Relaxed structures from a DFT study of interstitial F at the basal ⟨a⟩ edge dislocation in Ru (P63/mmc)

They can include metastable forms and reference structures, such as a clean host or a free molecule. Learned potentials proposed many of the starting structures, and made any amorphous part.

The host after the guest has left (Ru744), relaxed in PBEsol with the first 503 atoms held:
744
Lattice="41.8698 0 0 0.0729 25.5336 2.3305 0 0 9.3219" pbc="T T T"
Ru 9.901 5.577 0.554
Ru 4.471 1.298 0.74
Ru 15.733 1.311 0.733
Ru 7.262 1.406 0.698
Ru 10.095 1.443 0.69
Ru 12.938 1.419 0.696
Ru 4.173 5.471 0.749
Ru 16.022 5.474 0.738
Ru 7.103 5.578 0.681
Ru 13.245 5.621 0.669
Ru 21.319 1.009 0.784
Ru 40.768 1.008 0.784
Ru 1.676 1.15 0.764
Ru 18.534 1.159 0.763
Ru 32.416 4.92 0.789
Ru 26.981 4.971 0.786
Ru 35.134 4.976 0.785
Ru 24.264 5.072 0.781
Ru 37.849 5.077 0.781
Ru 21.541 5.201 0.775
Ru 40.57 5.202 0.775
Ru 1.43 5.335 0.768
Ru 18.815 5.339 0.767
Ru 8.628 3.496 1.405
Ru 11.547 3.532 1.365
Ru 0.19 3.17 1.537
Ru 20.036 3.173 1.536
Ru 2.963 3.311 1.514
Ru 17.249 3.324 1.504
Ru 5.788 3.47 1.456
Ru 14.428 3.473 1.461
Ru 31.063 7.032 1.546
Ru 25.691 7.139 1.548
Ru 28.376 7.061 1.546
Ru 33.751 7.065 1.547
Ru 36.436 7.144 1.549
Ru 23.187 11.537 1.545
Ru 38.963 11.541 1.546
Ru 22.799 3.031 1.552
Ru 39.3 3.033 1.553
Ru 23.013 7.254 1.551
Ru 39.115 7.257 1.551
Ru 20.35 7.39 1.56
Ru 41.782 7.389 1.557
Ru 2.553 7.53 1.575
Ru 17.712 7.539 1.58
Ru 5.15 7.698 1.622
Ru 15.136 7.723 1.636
Ru 20.576 11.691 1.563
Ru 41.578 11.687 1.561
Ru 2.316 11.837 1.58
Ru 17.971 11.848 1.583
Ru 4.92 11.984 1.602
Ru 15.368 11.998 1.605
Ru 7.533 12.089 1.621
Ru 10.146 12.115 1.636
Ru 12.755 12.094 1.623
Ru 20.738 16.004 1.55
Ru 41.43 16 1.55
Ru 2.19 16.139 1.56
Ru 18.112 16.15 1.561
Ru 4.835 16.262 1.568
Ru 7.493 16.35 1.574
Ru 15.468 16.273 1.569
Ru 10.153 16.38 1.577
Ru 12.812 16.356 1.575
Ru 7.663 7.888 1.708
Ru 12.62 7.874 1.74
Ru 10.159 7.818 1.769
Ru 11.422 5.6 2.842
Ru 8.68 5.588 2.918
Ru 8.665 1.425 3.028
Ru 11.523 1.447 3.008
Ru 14.332 1.374 3.049
Ru 5.598 5.536 3.048
Ru 0.287 1.079 3.105
Ru 19.927 1.083 3.104
Ru 3.072 1.224 3.084
Ru 17.135 1.235 3.081
Ru 5.876 1.366 3.051
Ru 28.34 4.937 3.118
Ru 33.775 4.941 3.117
Ru 25.622 5.018 3.114
Ru 36.492 5.023 3.114
Ru 22.904 5.135 3.109
Ru 39.209 5.138 3.109
Ru 0.062 5.268 3.103
Ru 20.179 5.269 3.102
Ru 2.804 5.402 3.094
Ru 17.424 5.408 3.087
Ru 14.637 5.551 3.055
Ru 28.409 9.181 3.082
Ru 31.069 9.156 3.08
Ru 33.728 9.185 3.083
Ru 25.753 9.265 3.088
Ru 36.386 9.271 3.089
Ru 23.11 9.389 3.096
Ru 39.031 9.393 3.096
Ru 20.483 9.535 3.108
Ru 41.662 9.532 3.106
Ru 2.405 9.682 3.123
Ru 17.877 9.694 3.126
Ru 20.646 13.848 3.094
Ru 41.514 13.845 3.095
Ru 2.259 13.991 3.11
Ru 18.035 14.002 3.112
Ru 4.883 14.128 3.126
Ru 15.413 14.139 3.127
Ru 7.516 14.218 3.138
Ru 12.781 14.225 3.141
Ru 10.149 14.255 3.145
Ru 2.106 18.274 3.105
Ru 18.208 18.285 3.106
Ru 4.784 18.389 3.108
Ru 15.529 18.399 3.109
Ru 7.47 18.469 3.11
Ru 10.157 18.503 3.111
Ru 12.845 18.476 3.11
Ru 1.918 22.499 3.104
Ru 18.419 22.509 3.104
Ru 4.67 22.621 3.091
Ru 15.664 22.633 3.09
Ru 7.418 22.709 3.08
Ru 10.166 22.745 3.076
Ru 12.916 22.717 3.08
Ru 4.992 9.849 3.151
Ru 15.295 9.866 3.158
Ru 7.577 9.971 3.202
Ru 10.145 9.992 3.228
Ru 12.716 9.982 3.209
Ru 10.095 3.496 3.707
Ru 12.965 3.523 3.729
Ru 4.374 3.387 3.818
Ru 15.847 3.402 3.819
Ru 7.219 3.535 3.766
Ru 6.004 24.78 3.836
Ru 14.339 24.794 3.835
Ru 8.776 24.852 3.818
Ru 11.563 24.857 3.816
Ru 24.178 2.965 3.89
Ru 37.924 2.969 3.89
Ru 21.42 3.101 3.875
Ru 40.679 3.101 3.876
Ru 1.574 3.241 3.858
Ru 18.645 3.248 3.851
Ru 29.719 7.038 3.877
Ru 32.407 7.041 3.877
Ru 27.032 7.095 3.877
Ru 35.094 7.098 3.878
Ru 24.351 7.192 3.88
Ru 37.776 7.198 3.88
Ru 21.679 7.32 3.885
Ru 40.451 7.322 3.884
Ru 1.236 7.458 3.894
Ru 19.028 7.463 3.896
Ru 3.858 7.61 3.922
Ru 16.419 7.627 3.931
Ru 24.496 11.463 3.868
Ru 37.652 11.47 3.869
Ru 21.881 11.614 3.884
Ru 40.271 11.614 3.884
Ru 1.012 11.762 3.901
Ru 19.273 11.769 3.903
Ru 3.618 11.914 3.922
Ru 16.671 11.926 3.925
Ru 6.225 12.043 3.942
Ru 14.065 12.057 3.946
Ru 0.873 16.07 3.886
Ru 19.427 16.079 3.886
Ru 3.511 16.205 3.895
Ru 16.792 16.215 3.895
Ru 6.163 16.311 3.901
Ru 14.141 16.321 3.902
Ru 8.823 16.374 3.906
Ru 11.482 16.376 3.906
Ru 0.649 20.329 3.881
Ru 19.677 20.339 3.882
Ru 3.369 20.455 3.876
Ru 16.955 20.466 3.876
Ru 6.086 20.557 3.871
Ru 8.803 20.618 3.868
Ru 11.521 20.618 3.868
Ru 14.239 20.567 3.871
Ru 0.451 24.524 3.873
Ru 19.899 24.53 3.872
Ru 3.228 24.663 3.855
Ru 17.116 24.674 3.852
Ru 6.408 7.809 3.983
Ru 13.884 7.835 4.021
Ru 8.841 12.116 3.961
Ru 11.449 12.112 3.962
Ru 8.9 7.882 4.086
Ru 11.399 7.853 4.086
Ru 10.269 5.571 5.209
Ru 13.051 5.58 5.301
Ru 21.319 1.009 5.445
Ru 40.768 1.008 5.445
Ru 1.677 1.151 5.426
Ru 18.533 1.158 5.423
Ru 4.471 1.296 5.399
Ru 15.732 1.314 5.398
Ru 7.263 1.408 5.362
Ru 10.099 1.441 5.35
Ru 12.938 1.415 5.354
Ru 29.699 4.918 5.45
Ru 32.417 4.917 5.449
Ru 26.981 4.971 5.446
Ru 35.133 4.976 5.447
Ru 24.264 5.072 5.442
Ru 37.85 5.078 5.442
Ru 21.542 5.2 5.436
Ru 40.57 5.203 5.437
Ru 1.424 5.335 5.429
Ru 18.805 5.34 5.428
Ru 4.2 5.466 5.408
Ru 16.055 5.485 5.403
Ru 6.974 5.611 5.356
Ru 27.08 9.217 5.416
Ru 29.738 9.161 5.411
Ru 32.398 9.161 5.412
Ru 35.058 9.222 5.416
Ru 24.429 9.324 5.422
Ru 37.711 9.328 5.423
Ru 21.794 9.461 5.431
Ru 40.349 9.462 5.431
Ru 1.101 9.605 5.444
Ru 19.177 9.613 5.447
Ru 21.949 13.77 5.415
Ru 40.21 13.77 5.416
Ru 0.951 13.918 5.433
Ru 19.341 13.926 5.434
Ru 3.57 14.062 5.449
Ru 0.77 18.21 5.434
Ru 19.542 18.219 5.433
Ru 3.444 18.335 5.437
Ru 16.87 18.346 5.438
Ru 6.126 18.435 5.439
Ru 14.188 18.442 5.44
Ru 8.813 18.493 5.441
Ru 11.502 18.498 5.441
Ru 0.54 22.431 5.442
Ru 19.799 22.439 5.442
Ru 3.295 22.563 5.428
Ru 17.041 22.574 5.428
Ru 6.044 22.671 5.416
Ru 8.793 22.734 5.408
Ru 11.54 22.739 5.406
Ru 14.29 22.681 5.415
Ru 3.703 9.761 5.466
Ru 16.585 9.782 5.469
Ru 6.28 9.925 5.505
Ru 14.003 9.938 5.516
Ru 16.725 14.076 5.45
Ru 6.198 14.183 5.463
Ru 8.833 14.246 5.474
Ru 14.098 14.19 5.466
Ru 11.465 14.251 5.474
Ru 8.864 9.995 5.552
Ru 11.425 9.997 5.553
Ru 8.654 3.524 6.037
Ru 5.778 3.46 6.131
Ru 11.563 3.492 6.06
Ru 14.411 3.491 6.104
Ru 10.173 24.868 6.145
Ru 22.8 3.03 6.213
Ru 39.301 3.033 6.214
Ru 0.189 3.17 6.199
Ru 20.034 3.174 6.195
Ru 2.968 3.313 6.171
Ru 17.253 3.323 6.17
Ru 31.063 7.032 6.207
Ru 25.691 7.139 6.209
Ru 28.375 7.061 6.207
Ru 33.75 7.065 6.208
Ru 36.436 7.144 6.209
Ru 23.013 7.254 6.212
Ru 39.115 7.258 6.212
Ru 20.35 7.39 6.219
Ru 41.782 7.389 6.219
Ru 2.556 7.528 6.234
Ru 17.717 7.541 6.242
Ru 23.187 11.538 6.206
Ru 38.963 11.541 6.207
Ru 20.576 11.691 6.224
Ru 41.578 11.687 6.222
Ru 2.316 11.837 6.241
Ru 17.971 11.849 6.244
Ru 20.739 16.005 6.21
Ru 41.43 15.999 6.211
Ru 2.19 16.139 6.221
Ru 18.112 16.15 6.222
Ru 4.835 16.262 6.229
Ru 7.493 16.349 6.235
Ru 15.468 16.273 6.23
Ru 10.152 16.38 6.238
Ru 12.812 16.356 6.235
Ru 2.01 20.394 6.209
Ru 18.316 20.404 6.209
Ru 4.727 20.509 6.204
Ru 15.597 20.52 6.204
Ru 7.445 20.594 6.2
Ru 10.162 20.626 6.198
Ru 12.879 20.6 6.2
Ru 21.291 24.456 6.213
Ru 40.931 24.453 6.213
Ru 1.84 24.595 6.194
Ru 18.507 24.604 6.193
Ru 4.617 24.726 6.174
Ru 15.727 24.736 6.174
Ru 7.388 24.823 6.159
Ru 12.949 24.831 6.153
Ru 5.148 7.696 6.282
Ru 15.139 7.734 6.302
Ru 4.92 11.984 6.263
Ru 15.369 11.998 6.266
Ru 7.533 12.088 6.28
Ru 10.145 12.115 6.297
Ru 12.755 12.094 6.286
Ru 10.139 7.82 6.431
Ru 7.669 7.877 6.381
Ru 12.633 7.89 6.387
Ru 8.727 5.606 7.514
Ru 11.46 5.591 7.553
Ru 3.073 1.223 7.745
Ru 17.135 1.237 7.741
Ru 5.872 1.363 7.715
Ru 8.673 1.441 7.674
Ru 11.529 1.432 7.689
Ru 14.325 1.382 7.705
Ru 5.578 5.539 7.727
Ru 14.614 5.551 7.693
Ru 28.409 9.181 7.743
Ru 31.068 9.156 7.74
Ru 33.728 9.184 7.744
Ru 25.753 9.266 7.749
Ru 7.418 22.709 7.742
Ru 10.167 22.744 7.737
Ru 12.915 22.716 7.74
Ru 0.286 1.079 7.766
Ru 19.926 1.083 7.765
Ru 28.34 4.937 7.779
Ru 33.775 4.941 7.779
Ru 25.622 5.018 7.775
Ru 36.492 5.023 7.775
Ru 22.904 5.135 7.77
Ru 39.209 5.138 7.77
Ru 0.06 5.268 7.764
Ru 20.178 5.269 7.763
Ru 2.807 5.401 7.752
Ru 17.427 5.41 7.752
Ru 36.386 9.271 7.75
Ru 23.109 9.389 7.757
Ru 39.031 9.393 7.757
Ru 20.483 9.535 7.768
Ru 41.662 9.532 7.768
Ru 2.405 9.682 7.783
Ru 17.878 9.694 7.788
Ru 4.992 9.846 7.812
Ru 15.296 9.871 7.82
Ru 20.646 13.849 7.755
Ru 41.515 13.844 7.756
Ru 2.259 13.991 7.771
Ru 18.035 14.002 7.772
Ru 4.883 14.127 7.786
Ru 15.413 14.14 7.789
Ru 7.516 14.219 7.8
Ru 12.781 14.225 7.801
Ru 10.149 14.255 7.806
Ru 2.105 18.275 7.767
Ru 18.207 18.285 7.767
Ru 4.785 18.389 7.769
Ru 15.53 18.399 7.77
Ru 7.469 18.47 7.771
Ru 10.158 18.503 7.772
Ru 12.845 18.476 7.771
Ru 1.919 22.499 7.765
Ru 18.419 22.508 7.765
Ru 4.671 22.622 7.751
Ru 15.664 22.633 7.752
Ru 7.572 9.978 7.861
Ru 10.147 9.992 7.889
Ru 12.711 9.979 7.872
Ru 7.233 3.523 8.403
Ru 10.09 3.501 8.373
Ru 12.978 3.547 8.415
Ru 21.419 3.101 8.536
Ru 40.678 3.101 8.538
Ru 1.576 3.241 8.517
Ru 18.647 3.249 8.515
Ru 4.365 3.387 8.488
Ru 15.836 3.402 8.469
Ru 29.719 7.039 8.538
Ru 32.407 7.04 8.538
Ru 27.032 7.094 8.539
Ru 35.094 7.1 8.539
Ru 24.351 7.193 8.541
Ru 37.776 7.197 8.541
Ru 21.679 7.32 8.545
Ru 40.451 7.322 8.545
Ru 24.496 11.464 8.529
Ru 37.652 11.469 8.53
Ru 21.881 11.613 8.545
Ru 40.271 11.614 8.545
Ru 0.873 16.071 8.547
Ru 19.428 16.078 8.547
Ru 0.649 20.33 8.542
Ru 19.678 20.338 8.543
Ru 3.37 20.455 8.537
Ru 16.956 20.466 8.537
Ru 6.086 20.557 8.532
Ru 8.803 20.615 8.529
Ru 11.521 20.622 8.529
Ru 14.238 20.566 8.532
Ru 0.45 24.524 8.534
Ru 19.899 24.531 8.533
Ru 3.229 24.663 8.515
Ru 17.116 24.675 8.513
Ru 6.003 24.781 8.498
Ru 8.778 24.85 8.479
Ru 14.338 24.793 8.495
Ru 11.565 24.858 8.479
Ru 24.178 2.964 8.551
Ru 37.923 2.969 8.551
Ru 1.237 7.458 8.554
Ru 19.03 7.463 8.559
Ru 3.858 7.607 8.583
Ru 16.42 7.631 8.595
Ru 1.012 11.762 8.562
Ru 19.273 11.769 8.564
Ru 3.618 11.912 8.583
Ru 16.671 11.928 8.587
Ru 6.224 12.047 8.604
Ru 8.841 12.112 8.62
Ru 11.449 12.118 8.625
Ru 14.064 12.053 8.607
Ru 3.511 16.204 8.556
Ru 16.792 16.216 8.557
Ru 6.163 16.312 8.562
Ru 14.141 16.32 8.564
Ru 8.823 16.373 8.567
Ru 11.483 16.377 8.567
Ru 6.411 7.811 8.66
Ru 13.888 7.837 8.66
Ru 8.905 7.877 8.739
Ru 11.405 7.865 8.753
Ru 27.08 9.218 10.076
Ru 29.738 9.159 10.072
Ru 32.398 9.162 10.073
Ru 35.058 9.221 10.077
Ru 24.429 9.323 10.083
Ru 37.71 9.328 10.084
Ru 21.794 9.461 10.093
Ru 40.349 9.461 10.092
Ru 1.102 9.605 10.105
Ru 19.177 9.613 10.107
Ru 3.701 9.763 10.126
Ru 16.581 9.779 10.133
Ru 21.949 13.771 10.076
Ru 40.21 13.77 10.077
Ru 0.951 13.918 10.094
Ru 19.341 13.926 10.095
Ru 3.57 14.063 10.11
Ru 16.725 14.075 10.112
Ru 6.198 14.181 10.124
Ru 8.833 14.248 10.134
Ru 11.465 14.249 10.136
Ru 14.098 14.192 10.126
Ru 0.77 18.21 10.094
Ru 19.542 18.219 10.095
Ru 3.444 18.335 10.098
Ru 16.87 18.346 10.099
Ru 6.126 18.434 10.101
Ru 14.188 18.444 10.101
Ru 8.813 18.495 10.102
Ru 11.502 18.497 10.102
Ru 0.54 22.431 10.102
Ru 19.8 22.439 10.104
Ru 3.295 22.563 10.089
Ru 17.041 22.575 10.089
Ru 6.044 22.671 10.077
Ru 8.793 22.735 10.068
Ru 11.541 22.739 10.069
Ru 14.289 22.68 10.076
Ru 6.283 9.923 10.167
Ru 14.004 9.938 10.177
Ru 8.863 10.001 10.21
Ru 11.424 9.991 10.218
Ru 4.617 24.724 10.837
Ru 15.725 24.739 10.833
Ru 7.392 24.823 10.816
Ru 12.953 24.833 10.817
Ru 10.167 24.869 10.807
Ru 2.01 20.394 10.87
Ru 18.316 20.404 10.87
Ru 4.728 20.509 10.865
Ru 15.597 20.52 10.865
Ru 7.445 20.593 10.861
Ru 10.162 20.626 10.859
Ru 12.88 20.6 10.861
Ru 21.292 24.456 10.874
Ru 40.932 24.453 10.874
Ru 1.84 24.595 10.855
Ru 18.506 24.604 10.854
Ru 26.883 0.744 0.815
Ru 29.665 0.658 0.823
Ru 32.434 0.661 0.821
Ru 35.214 0.752 0.811
Ru 24.099 0.87 0.8
Ru 37.992 0.875 0.798
Ru 29.699 4.912 0.786
Ru 28.439 11.305 1.522
Ru 31.072 11.275 1.518
Ru 33.708 11.312 1.523
Ru 25.807 11.401 1.533
Ru 36.34 11.407 1.534
Ru 28.503 15.543 1.477
Ru 31.081 15.517 1.458
Ru 33.648 15.563 1.481
Ru 25.931 15.684 1.514
Ru 36.227 15.694 1.518
Ru 23.346 15.849 1.537
Ru 38.816 15.854 1.539
Ru 28.308 2.813 1.571
Ru 31.053 2.778 1.574
Ru 33.796 2.819 1.571
Ru 25.556 2.906 1.563
Ru 36.547 2.912 1.562
Ru 31.053 17.655 2.932
Ru 28.461 13.438 3.047
Ru 31.075 13.404 3.038
Ru 33.691 13.442 3.048
Ru 28.605 17.658 2.959
Ru 33.55 17.653 2.993
Ru 26.091 17.832 3.044
Ru 28.27 0.691 3.147
Ru 25.491 0.804 3.138
Ru 36.604 0.813 3.134
Ru 22.708 0.939 3.122
Ru 39.381 0.941 3.121
Ru 31.057 4.905 3.117
Ru 25.852 13.543 3.06
Ru 36.3 13.553 3.063
Ru 23.252 13.694 3.077
Ru 38.905 13.697 3.079
Ru 36.066 17.845 3.052
Ru 23.507 18.005 3.085
Ru 38.669 18.004 3.086
Ru 20.87 18.148 3.099
Ru 41.31 18.142 3.101
Ru 23.954 22.221 3.143
Ru 38.267 22.227 3.133
Ru 21.177 22.368 3.118
Ru 41.034 22.363 3.118
Ru 31.052 0.648 3.155
Ru 33.82 0.699 3.15
Ru 32.603 21.993 3.201
Ru 26.759 22.085 3.174
Ru 35.458 22.086 3.175
Ru 29.672 21.925 3.26
Ru 29.755 11.282 3.849
Ru 29.791 15.526 3.791
Ru 32.358 15.526 3.796
Ru 27.215 15.601 3.828
Ru 34.936 15.617 3.834
Ru 29.68 2.787 3.904
Ru 32.424 2.79 3.904
Ru 26.934 2.854 3.897
Ru 35.17 2.859 3.898
Ru 27.121 11.345 3.858
Ru 32.39 11.285 3.851
Ru 35.025 11.353 3.859
Ru 24.642 15.768 3.856
Ru 37.519 15.776 3.861
Ru 22.045 15.928 3.875
Ru 40.119 15.927 3.876
Ru 25.169 20.07 3.906
Ru 37.071 20.067 3.9
Ru 22.394 20.201 3.89
Ru 39.797 20.198 3.888
Ru 28.296 24.099 3.93
Ru 33.949 24.121 3.928
Ru 25.473 24.24 3.913
Ru 36.758 24.247 3.905
Ru 22.68 24.384 3.89
Ru 39.545 24.386 3.889
Ru 27.911 19.923 3.971
Ru 34.163 19.978 3.956
Ru 31.122 24.043 3.954
Ru 31.413 19.884 4.064
Ru 32.289 17.626 5.298
Ru 27.348 17.721 5.349
Ru 29.854 17.653 5.254
Ru 34.798 17.749 5.337
Ru 29.769 13.411 5.369
Ru 32.383 13.417 5.374
Ru 27.157 13.483 5.384
Ru 34.998 13.487 5.385
Ru 24.552 13.615 5.398
Ru 37.602 13.625 5.402
Ru 24.812 17.922 5.397
Ru 37.359 17.935 5.406
Ru 22.193 18.077 5.423
Ru 39.984 18.073 5.426
Ru 26.881 0.746 5.474
Ru 29.663 0.657 5.483
Ru 32.431 0.661 5.482
Ru 35.211 0.75 5.474
Ru 24.1 0.87 5.461
Ru 37.993 0.875 5.459
Ru 28.18 22.011 5.524
Ru 34.047 22.042 5.533
Ru 25.355 22.148 5.494
Ru 36.875 22.155 5.477
Ru 22.561 22.295 5.458
Ru 39.653 22.296 5.456
Ru 31.125 21.924 5.578
Ru 31.071 15.515 6.12
Ru 33.652 15.549 6.143
Ru 28.509 15.553 6.134
Ru 28.308 2.815 6.232
Ru 31.052 2.779 6.235
Ru 33.795 2.818 6.231
Ru 25.556 2.907 6.224
Ru 36.546 2.912 6.223
Ru 28.438 11.307 6.183
Ru 31.073 11.275 6.179
Ru 33.707 11.309 6.184
Ru 25.807 11.4 6.194
Ru 36.34 11.408 6.195
Ru 25.929 15.679 6.174
Ru 36.226 15.697 6.18
Ru 23.346 15.85 6.197
Ru 38.816 15.853 6.2
Ru 35.66 20.01 6.239
Ru 23.767 20.131 6.226
Ru 38.438 20.134 6.225
Ru 21.036 20.27 6.216
Ru 41.163 20.263 6.215
Ru 35.362 24.182 6.248
Ru 24.076 24.31 6.231
Ru 38.153 24.317 6.227
Ru 32.861 19.897 6.321
Ru 26.573 20.002 6.272
Ru 29.705 24.073 6.262
Ru 32.526 24.051 6.284
Ru 26.875 24.166 6.254
Ru 29.381 19.904 6.356
Ru 28.596 17.639 7.638
Ru 31.089 17.657 7.596
Ru 33.549 17.662 7.634
Ru 28.463 13.437 7.707
Ru 31.078 13.404 7.699
Ru 33.693 13.442 7.711
Ru 25.853 13.544 7.721
Ru 36.302 13.552 7.723
Ru 23.251 13.693 7.738
Ru 38.905 13.697 7.741
Ru 26.092 17.819 7.701
Ru 36.071 17.85 7.715
Ru 23.504 18.001 7.744
Ru 38.667 18.007 7.749
Ru 31.045 0.65 7.816
Ru 28.275 0.693 7.813
Ru 33.825 0.698 7.805
Ru 25.489 0.807 7.797
Ru 36.603 0.81 7.796
Ru 22.708 0.939 7.783
Ru 39.381 0.941 7.782
Ru 31.057 4.905 7.778
Ru 20.87 18.148 7.761
Ru 41.31 18.141 7.761
Ru 35.468 22.092 7.826
Ru 23.953 22.222 7.8
Ru 38.265 22.225 7.798
Ru 21.178 22.367 7.781
Ru 41.035 22.364 7.777
Ru 32.563 21.922 7.907
Ru 29.647 21.998 7.872
Ru 26.775 22.072 7.85
Ru 27.122 11.347 8.518
Ru 29.755 11.282 8.511
Ru 32.39 11.285 8.511
Ru 35.025 11.352 8.521
Ru 29.795 15.524 8.454
Ru 32.363 15.528 8.455
Ru 27.219 15.601 8.489
Ru 34.942 15.614 8.497
Ru 24.639 15.765 8.519
Ru 37.517 15.777 8.52
Ru 22.046 15.928 8.536
Ru 40.12 15.927 8.537
Ru 39.806 20.198 8.549
Ru 39.545 24.385 8.549
Ru 29.68 2.787 8.565
Ru 32.424 2.79 8.565
Ru 26.933 2.854 8.559
Ru 35.17 2.86 8.557
Ru 34.306 19.929 8.613
Ru 28.111 19.979 8.642
Ru 25.136 20.059 8.567
Ru 37.044 20.073 8.561
Ru 22.406 20.201 8.551
Ru 31.122 24.045 8.615
Ru 28.287 24.114 8.593
Ru 33.938 24.105 8.585
Ru 25.474 24.238 8.571
Ru 36.757 24.248 8.569
Ru 22.681 24.385 8.551
Ru 30.846 19.891 8.749
Ru 29.861 17.636 9.947
Ru 32.294 17.647 9.92
Ru 29.77 13.415 10.033
Ru 32.384 13.415 10.032
Ru 27.156 13.478 10.044
Ru 34.997 13.492 10.048
Ru 27.355 17.723 9.982
Ru 34.803 17.75 10.024
Ru 24.552 13.618 10.06
Ru 37.603 13.622 10.061
Ru 24.811 17.926 10.062
Ru 37.358 17.932 10.065
Ru 22.194 18.076 10.085
Ru 39.985 18.074 10.086
Ru 25.348 22.146 10.146
Ru 36.87 22.157 10.145
Ru 22.563 22.296 10.121
Ru 39.654 22.295 10.116
Ru 31.119 21.937 10.245
Ru 28.188 22.041 10.208
Ru 34.053 22.019 10.173
Ru 26.566 20.004 10.91
Ru 35.654 20.011 10.917
Ru 23.767 20.133 10.89
Ru 38.438 20.133 10.884
Ru 21.036 20.269 10.877
Ru 41.163 20.263 10.876
Ru 29.711 24.049 10.95
Ru 32.537 24.079 10.923
Ru 26.87 24.175 10.913
Ru 35.358 24.177 10.908
Ru 24.076 24.312 10.89
Ru 38.154 24.316 10.888
Ru 29.38 19.908 11.011
Ru 32.863 19.9 10.985
